Relaxed structures from a DFT study of a free-standing 0.47 nm diameter [100] nanowire of Au (Fm-3m); 4 atoms per repeat

They can include metastable forms, forms that only their symmetry keeps from distorting, and reference structures, such as a clean host or a free molecule. Many lattices were held, and may come from another functional.

A wire (4 Au atoms), relaxed in PBEsol:
4
Lattice="4.1272 0 0 0 13.9 0 0 -6.95 12.0378" pbc="T F F"
Au 2.09 3.424 4.685
Au 0.026 2.14 6.041
Au 0.025 4.809 5.997
Au 2.089 3.527 7.353

A wire (4 Au atoms), relaxed in r2SCAN:
4
Lattice="4.1272 0 0 0 13.9 0 0 -6.95 12.0378" pbc="T F F"
Au 2.064 3.475 4.663
Au 0 2.119 6.019
Au 0 4.831 6.019
Au 2.064 3.475 7.375
